Relaxed surfaces of La6Ni23 (Fm-3m)

Miller indices refer to the conventional cell with roughly a = 12.1 Å. A slab's termination, or an adsorbate's site, needn't be the most stable one. Unless it was free, the lattice is the bulk crystal's, which may come from another functional.

A (100) slab (12 La and 46 Ni atoms, net moment 16.5 μB), relaxed in r2SCAN with the first 24 atoms held:
58
Lattice="8.4516 0 0 0 8.4516 0 0 0 26.0982" pbc="T T F"
Ni 2.113 2.113 10.808
Ni 6.339 2.113 10.808
Ni 2.113 6.339 10.808
Ni 6.339 6.339 10.808
La 4.226 4.226 11.163
Ni 4.226 1.21 11.663
Ni 1.21 4.226 11.663
Ni 7.242 4.226 11.663
Ni 4.226 7.242 11.663
Ni 2.113 0 12.302
Ni 6.338 0 12.302
Ni 0 2.113 12.302
Ni 0 6.338 12.302
Ni 0 0 13.796
Ni 4.226 0 13.796
La 2.364 2.364 13.796
La 6.088 2.364 13.796
Ni 0 4.226 13.796
La 2.364 6.088 13.796
La 6.088 6.088 13.796
Ni 2.113 0 15.29
Ni 6.338 0 15.29
Ni 0 2.113 15.29
Ni 0 6.338 15.29
La 2.111 2.111 7.665
La 6.341 2.111 7.665
La 2.111 6.341 7.665
La 6.341 6.341 7.665
Ni 4.226 0 7.932
Ni 0 4.226 7.932
Ni 4.226 4.226 8.313
Ni 4.226 2.009 9.385
Ni 2.009 4.226 9.385
Ni 6.442 4.226 9.385
Ni 4.226 6.442 9.385
Ni 2.961 0 9.953
Ni 5.49 0 9.953
Ni 0 2.961 9.953
Ni 0 5.49 9.953
La 0 0 10.29
Ni 4.226 1.221 15.878
Ni 1.221 4.226 15.878
Ni 7.231 4.226 15.878
Ni 4.226 7.231 15.878
La 4.226 4.226 16.303
Ni 2.086 2.086 16.892
Ni 6.366 2.086 16.892
Ni 2.086 6.366 16.892
Ni 6.366 6.366 16.892
Ni 3.023 0 17.53
Ni 5.428 0 17.53
Ni 0 3.023 17.53
Ni 0 5.428 17.53
La 0 0 17.62
Ni 4.226 2.106 18.044
Ni 2.106 4.226 18.044
Ni 6.345 4.226 18.044
Ni 4.226 6.345 18.044

A (111) slab (12 La and 46 Ni atoms, net moment 13.4 μB), relaxed in r2SCAN with the first 22 atoms held:
58
Lattice="8.4516 0 0 -4.2258 7.3193 0 0 0 29.0724" pbc="T T F"
Ni 0 2.44 12.133
Ni 4.226 2.44 12.133
Ni -2.113 6.099 12.133
Ni 2.113 6.099 12.133
Ni 0 0 12.376
Ni 2.113 1.22 12.995
Ni 6.339 1.22 12.995
Ni 4.226 4.88 12.995
La -1.862 3.805 14.063
La 1.862 3.805 14.063
La 0 7.029 14.063
Ni 0 1.397 14.352
Ni -3.016 6.621 14.352
Ni 3.016 6.621 14.352
Ni 4.226 2.44 14.721
Ni 2.113 1.22 15.583
Ni 6.339 1.22 15.583
Ni 4.226 4.88 15.583
Ni 0 0 16.445
Ni 4.226 1.043 16.814
Ni 3.016 3.138 16.814
Ni 5.436 3.138 16.814
Ni 0 4.88 8.144
Ni -2.059 3.691 8.851
Ni 2.059 3.691 8.851
Ni 0 7.257 8.851
Ni 4.226 2.44 9.791
La 1.849 1.068 10.039
La 6.602 1.068 10.039
Ni 0 3.445 10.01
La 4.226 5.184 10.039
Ni -1.242 5.597 10.01
Ni 1.242 5.597 10.01
Ni 4.226 0.043 11.341
Ni 2.15 3.638 11.341
Ni 6.301 3.638 11.341
Ni 0 4.88 11.942
La 0 2.732 17.022
La -1.86 5.953 17.022
La 1.86 5.953 17.022
Ni 2.112 1.219 18.24
Ni 6.34 1.219 18.24
Ni 4.226 4.881 18.24
Ni 4.226 2.44 18.885
Ni 4.226 0.06 19.026
Ni 2.165 3.63 19.026
Ni 6.287 3.63 19.026
Ni 0 0 19.064
Ni 0 4.88 19.113
Ni 0 2.472 19.71
Ni -2.085 6.083 19.71
Ni 2.085 6.083 19.71
La 2.187 1.263 20.985
La 6.264 1.263 20.985
La 4.226 4.794 20.985
Ni -1.188 4.193 21.061
Ni 1.188 4.193 21.061
Ni 0 6.252 21.061

A (110) slab (18 La and 69 Ni atoms, net moment 20.1 μB), relaxed in r2SCAN with the first 29 atoms held:
87
Lattice="8.4516 0 0 0 11.9524 0 0 0 27.1077" pbc="T T F"
Ni 4.226 3.843 12.046
Ni 4.226 8.109 12.046
La 1.862 0 12.698
La 6.59 0 12.698
Ni 4.226 1.494 12.949
Ni 2.113 2.988 12.949
Ni 6.339 2.988 12.949
Ni 0 4.482 12.949
Ni 0 7.47 12.949
Ni 2.113 8.964 12.949
Ni 6.339 8.964 12.949
Ni 4.226 10.458 12.949
La 2.364 5.976 13.2
La 6.088 5.976 13.2
Ni 0 2.133 13.852
Ni 0 9.82 13.852
Ni 0 0 15.062
Ni 4.226 0 15.062
Ni 2.113 1.494 15.062
Ni 6.339 1.494 15.062
La 4.226 3.343 15.062
Ni 1.21 3.843 15.062
Ni 7.242 3.843 15.062
Ni 0 5.976 15.062
Ni 1.21 8.109 15.062
Ni 7.242 8.109 15.062
La 4.226 8.609 15.062
Ni 2.113 10.458 15.062
Ni 6.339 10.458 15.062
Ni 0 2.351 8.049
Ni 0 9.602 8.049
La 2.057 0 8.419
La 6.395 0 8.419
La 2.262 5.976 8.371
La 6.189 5.976 8.371
Ni 4.226 1.732 8.884
Ni 2.075 3.009 8.856
Ni 6.377 3.009 8.856
Ni 2.075 8.943 8.856
Ni 6.377 8.943 8.856
Ni 4.226 10.22 8.884
Ni 0 4.497 9.155
Ni 0 7.456 9.155
Ni 4.226 3.946 9.61
Ni 4.226 8.007 9.61
Ni 4.226 0 10.654
Ni 2.104 4.556 10.842
Ni 6.347 4.556 10.842
Ni 4.226 5.976 10.809
Ni 2.104 7.397 10.842
Ni 6.347 7.397 10.842
Ni 3 2.134 10.87
Ni 5.451 2.134 10.87
La 0 2.457 10.873
La 0 9.495 10.873
Ni 3 9.819 10.87
Ni 5.451 9.819 10.87
Ni 0 5.976 10.993
Ni 0 2.084 16.298
Ni 0 9.869 16.298
La 2.387 5.976 16.699
La 6.064 5.976 16.699
Ni 4.226 1.486 17.093
Ni 4.226 10.467 17.093
Ni 2.05 2.971 17.195
Ni 6.402 2.971 17.195
Ni 0 4.37 17.157
Ni 0 7.582 17.157
Ni 2.05 8.981 17.195
Ni 6.402 8.981 17.195
La 1.808 0 17.576
La 6.644 0 17.576
Ni 4.226 3.885 18.086
Ni 4.226 8.068 18.086
Ni 2.108 4.69 18.955
Ni 6.344 4.69 18.955
Ni 0 5.976 18.968
Ni 2.108 7.262 18.955
Ni 6.344 7.262 18.955
Ni 4.226 0 19.163
Ni 3.054 2.141 19.151
Ni 5.398 2.141 19.151
Ni 4.226 5.976 19.171
Ni 3.054 9.811 19.151
Ni 5.398 9.811 19.151
La 0 3.132 19.623
La 0 8.82 19.623

A (311) slab (18 La and 69 Ni atoms, net moment 21.8 μB), relaxed in r2SCAN with the first 34 atoms held:
87
Lattice="8.4516 0 0 -4.2258 14.0154 0 0 0 26.4513" pbc="T T F"
Ni 0 3.638 11.231
Ni 4.226 2.548 11.423
Ni -2.113 9.556 11.424
Ni 2.113 9.556 11.424
Ni 4.226 8.189 11.485
Ni 4.226 0 11.874
Ni -2.113 7.008 11.874
Ni 2.113 7.008 11.874
Ni 2.113 4.46 12.324
Ni 6.339 4.46 12.324
Ni 0 5.826 12.263
Ni 0 11.467 12.325
Ni 4.226 10.378 12.517
La 1.862 1.684 12.668
La 6.59 1.684 12.668
La 0 8.767 13.096
Ni 4.226 6.371 13.225
Ni 3.016 8.554 13.549
Ni 5.436 8.554 13.549
Ni 0 3.822 13.676
Ni 4.226 3.822 13.676
Ni -2.113 10.83 13.676
Ni 2.113 10.83 13.676
Ni -1.21 13.106 13.803
Ni 1.21 13.106 13.803
Ni 4.226 1.274 14.127
La 4.226 12.893 14.256
La 1.862 5.961 14.684
La 6.59 5.961 14.684
Ni 0 11.282 14.835
Ni 2.113 3.185 15.028
Ni 6.339 3.185 15.028
Ni 4.226 10.193 15.027
Ni 0 1.819 15.089
Ni 4.276 0.37 8.023
Ni 6.245 1.825 8.07
Ni 2.175 13.354 8.447
Ni -0.006 6.283 8.502
Ni -2 13.168 8.483
La 0.362 1.22 8.63
Ni 4.263 12.11 8.735
Ni -0.071 3.907 8.923
La -2.064 8.284 8.934
Ni 4.196 2.635 9.025
La 2.058 8.311 8.952
Ni 2.058 11.051 9.225
Ni -2.021 10.943 9.255
Ni 0.048 12.543 9.655
Ni 3.014 0.863 9.955
Ni 5.444 0.856 10
Ni 2.081 3.171 10.049
Ni 6.373 3.154 10.013
Ni 4.225 10.15 10.069
Ni 1.268 5.464 10.241
Ni 0.026 10.155 10.244
Ni -1.293 5.476 10.253
La 4.224 5.278 10.415
Ni -0.005 7.621 10.61
La -2.448 12.474 11.224
La 2.491 12.483 11.225
Ni 4.202 7.675 15.428
Ni 2.139 0.63 15.498
Ni 6.294 0.634 15.51
Ni 2.053 12.135 15.847
Ni 4.234 4.996 15.872
Ni -2.079 12.139 15.881
Ni -0.01 13.529 15.919
Ni 0.001 4.005 16.067
La -1.669 9.218 16.189
Ni 8.419 0.004 16.707
La 1.977 9.494 16.704
La 4.242 2.339 16.948
Ni 1.235 2.136 17.099
Ni 7.224 2.127 17.104
Ni 4.199 11.538 17.071
Ni 6.372 4.435 17.296
Ni 2.087 4.454 17.295
Ni 3.036 6.74 17.288
Ni 5.443 6.72 17.261
Ni -0.055 11.583 17.262
Ni 4.494 9.064 17.387
Ni -2.227 10.862 18.066
Ni 4.234 4.953 18.204
La 2.1 13.171 18.248
La -0.026 6.125 18.291
La -2.185 13.51 18.304
Ni 0.008 3.686 18.385
